Relaxed structures from a DFT study of gaseous TaH2Cl; name: chlorodihydridotantalum

They can include metastable forms and fragments. An ion may have rearranged or come apart. Learned potentials proposed many of the starting structures.

The neutral form of TaH2Cl (1 Cl, 2 H and 1 Ta atoms, triplet), relaxed in ωB97X-D3(BJ):
4
pbc="F F F"
Ta 0.034 0.034 -0.066
H 0.862 -0.941 -1.313
H 0.043 1.789 -0.399
Cl -0.94 -0.881 1.778

The cation of TaH2Cl (1 Cl, 2 H and 1 Ta atoms, charge +1, doublet), relaxed in ωB97X-D3(BJ):
4
pbc="F F F"
Ta -0.373 -0.006 -0.347
H 0.882 -0.927 -1.11
H 0.026 1.677 -0.231
Cl -0.535 -0.744 1.688

The anion of TaH2Cl (1 Cl, 2 H and 1 Ta atoms, charge -1, quartet), relaxed in ωB97X-D3(BJ):
4
pbc="F F F"
Ta -0.221 0.016 -0.257
H 0.973 -0.957 -1.267
H 0.123 1.823 -0.348
Cl -0.875 -0.883 1.872
